Relaxed surfaces of MnS (R-3m)

Miller indices refer to the conventional cell with roughly a = 4.0 Å, c = 18.0 Å. A slab's termination, or an adsorbate's site, needn't be the most stable one. Unless it was free, the lattice is the bulk crystal's, which may come from another functional.

A (0001) slab (16 Mn and 16 S atoms), relaxed in r2SCAN+rVV10:
32
Lattice="6.994 0 0 0 7.9634 0 0 0 23.275" pbc="T T F"
S 3.516 2.018 7.119
S 0.019 3.954 7.119
S 3.516 6 7.119
S 0.019 7.936 7.119
Mn 4.703 0.039 7.652
Mn 1.206 1.952 7.652
Mn 4.703 4.021 7.652
Mn 1.206 5.934 7.652
Mn 6.966 0.037 9.593
Mn 3.469 1.954 9.593
Mn 6.966 4.018 9.593
Mn 3.469 5.936 9.593
S 1.16 2.015 10.112
S 4.657 3.958 10.112
S 1.16 5.996 10.112
S 4.657 7.939 10.112
S 5.854 2.015 13.163
S 2.357 3.958 13.163
S 5.854 5.996 13.163
S 2.357 7.939 13.163
Mn 0.048 0.037 13.682
Mn 3.545 1.954 13.682
Mn 0.048 4.018 13.682
Mn 3.545 5.936 13.682
Mn 2.311 0.039 15.623
Mn 5.808 1.952 15.623
Mn 2.311 4.021 15.623
Mn 5.808 5.934 15.623
S 3.498 2.018 16.156
S 0.001 3.954 16.156
S 3.498 6 16.156
S 0.001 7.936 16.156
